Relaxed structures: Pmn21 Cu2MgSiSe4(010) on Fm-3m CdF2(111)

1 cell of Cu2MgSiSe4(010) on 4 of CdF2(111), with [001] along [1-21]; the film is strained by +1.4% and −3.9% in the plane and +1.6% along its normal. The learned potential PET-MAD placed the film on the substrate, for up to three pairs of terminations. DFT then relaxed up to 6 Å on each side of the interface, with the rest of the substrate held and the rest of the film rigid, and the same atoms of each slab alone.

The interface (24 Cd, 16 Cu, 48 F, 8 Mg, 32 Se and 8 Si atoms), relaxed in r2SCAN+rVV10:
136
Lattice="0 6.5872 0 -7.6063 0 0 0 0 57.6" pbc="T T F"
F -7.605 0.004 6.56
F -3.802 0.004 6.56
F -5.703 3.297 6.56
F -1.9 3.297 6.56
Cd -5.701 1.1 7.338
Cd -1.898 1.1 7.338
Cd -7.603 4.394 7.338
Cd -3.8 4.394 7.338
F -7.604 2.197 8.134
F -3.801 2.197 8.134
F -5.703 5.491 8.134
F -1.899 5.491 8.134
F -5.704 1.099 9.677
F -1.901 1.099 9.677
F -7.605 4.393 9.677
F -3.802 4.393 9.677
Cd -3.803 2.196 10.44
Cd 0.001 2.196 10.44
Cd -5.704 5.489 10.44
Cd -1.901 5.489 10.44
F -3.804 0 11.223
F 0 0 11.223
F -5.705 3.293 11.223
F -1.902 3.293 11.223
F -3.803 2.196 12.761
F 0 2.196 12.761
F -5.705 5.489 12.761
F -1.902 5.489 12.761
Cd -3.803 0 13.538
Cd 0 0 13.538
Cd -5.705 3.294 13.538
Cd -1.902 3.294 13.538
F -5.705 1.098 14.314
F -1.902 1.098 14.314
F -3.803 4.391 14.314
F 0 4.391 14.314
F -3.803 0 15.867
F 0 0 15.867
F -5.705 3.294 15.867
F -1.902 3.294 15.867
Cd -5.705 1.098 16.643
Cd -1.902 1.098 16.643
Cd -3.803 4.391 16.643
Cd 0 4.391 16.643
F -3.803 2.196 17.419
F 0 2.196 17.419
F -5.705 5.489 17.419
F -1.902 5.489 17.419
F -5.702 1.104 18.954
F -1.906 1.104 18.954
F -3.804 4.375 18.983
F 0 4.371 18.988
Cd -5.701 5.483 19.716
Cd -1.907 5.483 19.716
Cd -3.804 2.187 19.765
Cd -0.001 2.194 19.763
F -3.804 0.028 20.495
F -0.001 0.031 20.467
F -5.698 3.232 20.573
F -1.911 3.232 20.573
F -5.716 5.473 21.957
F -1.893 5.473 21.957
F -3.805 2.145 22.216
F -0.003 2.17 22.189
Cd -0.001 6.538 22.77
Cd -3.805 6.561 22.82
Cd -5.707 3.343 22.897
Cd -1.903 3.344 22.897
F -3.806 4.49 23.519
F -0.002 4.474 23.597
F -5.75 0.768 23.795
F -1.859 0.766 23.796
Se -5.648 3.159 25.688
Se -1.962 3.16 25.687
Cu -5.751 0.846 25.962
Cu -1.869 0.847 25.961
Se -3.809 6.256 26.526
Si -3.805 3.97 26.724
Se -0.007 6.521 27.041
Mg -0.002 3.973 27.057
Mg -3.805 0.703 28.871
Se -3.802 3.286 28.912
Si -0.005 0.678 29.218
Se -0.001 2.966 29.37
Cu -5.656 4.078 30.203
Cu -1.951 4.081 30.205
Se -5.782 6.458 30.327
Se -1.831 6.462 30.332
Se -5.589 3.151 32.439
Se -1.997 3.158 32.443
Cu -5.756 0.754 32.586
Cu -1.876 0.772 32.592
Se -3.814 6.268 33.503
Si -3.795 3.971 33.596
Mg -7.591 3.969 33.805
Se -0.012 6.547 33.873
Mg -3.788 0.676 35.844
Se -3.812 3.255 35.772
Si -7.599 0.676 36.047
Se -0.009 2.972 36.146
Cu -5.675 4.061 37.055
Cu -1.951 4.055 37.056
Se -5.803 6.447 37.2
Se -1.785 6.448 37.209
Se -5.589 3.151 39.308
Se -1.997 3.158 39.312
Cu -5.756 0.754 39.455
Cu -1.876 0.772 39.461
Se -3.814 6.268 40.372
Si -3.795 3.971 40.465
Mg -7.591 3.969 40.674
Se -0.012 6.547 40.742
Se -3.812 3.255 42.641
Mg -3.788 0.676 42.713
Si -7.599 0.676 42.916
Se -0.009 2.972 43.015
Cu -5.675 4.061 43.924
Cu -1.951 4.055 43.925
Se -5.803 6.447 44.069
Se -1.785 6.448 44.078
Se -5.589 3.151 46.177
Se -1.997 3.158 46.181
Cu -5.756 0.754 46.324
Cu -1.876 0.772 46.33
Se -3.811 6.267 47.198
Si -3.796 3.978 47.294
Mg -7.593 3.981 47.6
Se -0.009 6.579 47.632
Se -3.805 3.225 49.448
Mg -3.798 0.589 49.577
Si -7.605 0.704 49.832
Se -0.003 3.028 50.011
Cu -5.691 4.403 50.167
Cu -1.923 4.407 50.172
Se -5.811 6.55 51.015
Se -1.79 6.551 51.022

The strained slab of Pmn21 Cu2MgSiSe4(010) alone (16 Cu, 8 Mg, 32 Se and 8 Si atoms), relaxed in r2SCAN+rVV10:
64
Lattice="0 6.5872 0 -7.6063 0 0 0 0 40.32" pbc="T T F"
Se -5.613 3.221 7.397
Se -1.99 3.222 7.397
Cu -5.722 1.059 8.229
Cu -1.891 1.059 8.229
Se -3.806 6.291 8.363
Si -3.802 3.96 8.563
Mg -7.604 3.86 8.862
Se -0.003 6.492 8.993
Mg -3.804 0.683 10.768
Se -3.801 3.281 10.769
Si -0.003 0.664 11.159
Se 0 2.958 11.24
Cu -5.646 4.055 12.088
Cu -1.958 4.059 12.091
Se -5.772 6.441 12.242
Se -1.839 6.445 12.248
Se -5.589 3.148 14.339
Se -1.998 3.155 14.344
Cu -5.757 0.75 14.486
Cu -1.876 0.768 14.493
Se -3.815 6.264 15.403
Si -3.796 3.968 15.497
Mg -7.592 3.966 15.706
Se -0.013 6.544 15.773
Mg -3.789 0.673 17.745
Se -3.813 3.252 17.673
Si -7.6 0.673 17.948
Se -0.009 2.968 18.047
Cu -5.676 4.058 18.955
Cu -1.952 4.051 18.957
Se -5.804 6.443 19.101
Se -1.786 6.445 19.11
Se -5.589 3.148 21.208
Se -1.998 3.155 21.213
Cu -5.757 0.75 21.355
Cu -1.876 0.768 21.362
Se -3.815 6.264 22.272
Si -3.796 3.968 22.366
Mg -7.592 3.966 22.575
Se -0.013 6.544 22.642
Se -3.813 3.252 24.542
Mg -3.789 0.673 24.614
Si -7.6 0.673 24.817
Se -0.009 2.968 24.916
Cu -5.676 4.058 25.824
Cu -1.952 4.051 25.826
Se -5.804 6.443 25.97
Se -1.786 6.445 25.979
Se -5.589 3.148 28.078
Se -1.998 3.155 28.082
Cu -5.757 0.75 28.224
Cu -1.876 0.768 28.231
Se -3.812 6.263 29.098
Si -3.797 3.975 29.194
Mg -7.593 3.977 29.5
Se -0.01 6.576 29.533
Se -3.805 3.221 31.348
Mg -3.798 0.586 31.477
Si 0.001 0.701 31.733
Se -0.004 3.025 31.912
Cu -5.692 4.4 32.068
Cu -1.924 4.403 32.072
Se -5.812 6.546 32.916
Se -1.791 6.547 32.922
